Relaxed structures: F-43m BeTe(110) on Fm-3m NaCl(100)

2 cells of BeTe(110) on 3 of NaCl(100), with [1-10] along [011]; the film is strained by +4.3% and −1.7% in the plane and −0.9% along its normal. The learned potential PET-MAD placed the film on the substrate, for up to three pairs of terminations. DFT then relaxed up to 6 Å on each side of the interface, with the rest of the substrate held and the rest of the film rigid, and the same atoms of each slab alone.

The interface (20 Be, 21 Cl, 21 Na and 20 Te atoms), relaxed in r2SCAN+rVV10:
82
Lattice="3.9255 0 0 0 11.7764 0 0 0 51.2" pbc="T T F"
Cl 1.966 1.96 6.689
Cl 1.966 5.886 6.689
Cl 1.966 9.811 6.689
Na 0.003 -0.001 6.795
Na 0.003 3.925 6.795
Na 0.003 7.85 6.795
Cl 0.003 -0.001 9.534
Na 1.974 1.968 9.503
Cl 0.003 3.925 9.534
Na 1.974 5.893 9.503
Cl 0.003 7.85 9.534
Na 1.974 9.819 9.503
Na 0 0 12.301
Cl 1.963 1.963 12.301
Na 0 3.925 12.301
Cl 1.963 5.888 12.301
Na 0 7.851 12.301
Cl 1.963 9.814 12.301
Cl 0 0 15.077
Na 1.963 1.963 15.077
Cl 0 3.925 15.077
Na 1.963 5.888 15.077
Cl 0 7.851 15.077
Na 1.963 9.814 15.077
Na 0 0 17.853
Cl 1.963 1.963 17.853
Na 0 3.925 17.853
Cl 1.963 5.888 17.853
Na 0 7.851 17.853
Cl 1.963 9.814 17.853
Cl 0.001 3.914 20.614
Na 1.964 5.896 20.603
Cl 0.001 7.867 20.596
Cl 0 0.012 20.669
Na 1.963 1.969 20.682
Na 1.963 9.818 20.654
Na 0.001 3.963 23.341
Cl 1.964 5.912 23.329
Na 0.002 7.824 23.327
Na 0.001 0.027 23.426
Cl 1.964 9.768 23.469
Cl 1.964 2.011 23.565
Te 0.002 5.075 26.583
Te 0.001 11.016 26.603
Be 1.964 9.814 27.125
Be 1.965 3.89 27.156
Be 0.001 0.601 28.625
Be 0.002 6.48 28.594
Te 1.964 7.951 28.623
Te 1.964 2.058 28.665
Be 1.965 3.56 30.63
Te 0.002 5.041 30.612
Be 1.964 9.437 30.621
Te 0.001 10.916 30.617
Be 0.002 0.606 32.592
Te 1.966 2.084 32.591
Be 0.002 6.494 32.592
Te 1.966 7.972 32.591
Be 1.965 3.55 34.569
Te 0.003 5.028 34.568
Be 1.965 9.438 34.569
Te 0.003 10.916 34.568
Be 0.002 0.606 36.546
Te 1.966 2.084 36.545
Be 0.002 6.494 36.546
Te 1.966 7.972 36.545
Be 1.965 3.55 38.523
Te 0.003 5.028 38.522
Be 1.965 9.438 38.523
Te 0.003 10.916 38.522
Be 0.003 0.614 40.478
Te 1.967 2.092 40.493
Be 0.003 6.502 40.478
Te 1.967 7.981 40.493
Be 1.967 3.545 42.511
Te 0.005 5.018 42.45
Be 1.967 9.433 42.511
Te 0.005 10.906 42.45
Be 0.003 1.02 43.906
Be 0.003 6.908 43.906
Te 1.967 2.171 44.541
Te 1.967 8.059 44.541

The strained slab of F-43m BeTe(110) alone (20 Be and 20 Te atoms), relaxed in r2SCAN+rVV10:
40
Lattice="3.9255 0 0 0 11.7764 0 0 0 32" pbc="T T F"
Te 0.003 5.111 7.016
Te 0.003 11 7.016
Be 1.964 3.96 7.65
Be 1.964 9.849 7.651
Be 0.002 0.598 9.045
Be 0.002 6.486 9.045
Te 1.965 2.07 9.106
Te 1.965 7.958 9.106
Be 1.964 3.555 11.078
Te 0.003 5.033 11.064
Be 1.964 9.443 11.078
Te 0.003 10.922 11.064
Be 0 0.602 13.036
Te 1.964 2.08 13.034
Be 0 6.49 13.036
Te 1.964 7.969 13.034
Be 1.963 3.546 15.012
Te 0.001 5.025 15.011
Be 1.963 9.434 15.012
Te 0.001 10.913 15.011
Be 0 0.602 16.989
Te 1.964 2.08 16.988
Be 0 6.49 16.989
Te 1.964 7.969 16.988
Be 1.963 3.546 18.966
Te 0.001 5.025 18.965
Be 1.963 9.434 18.966
Te 0.001 10.913 18.965
Be 0.001 0.61 20.922
Te 1.965 2.089 20.936
Be 0.001 6.499 20.922
Te 1.965 7.977 20.936
Te 0.003 5.014 22.894
Te 0.003 10.902 22.894
Be 1.965 3.542 22.955
Be 1.965 9.43 22.955
Be 0.001 1.016 24.35
Be 0.001 6.904 24.35
Te 1.965 2.167 24.984
Te 1.965 8.055 24.984
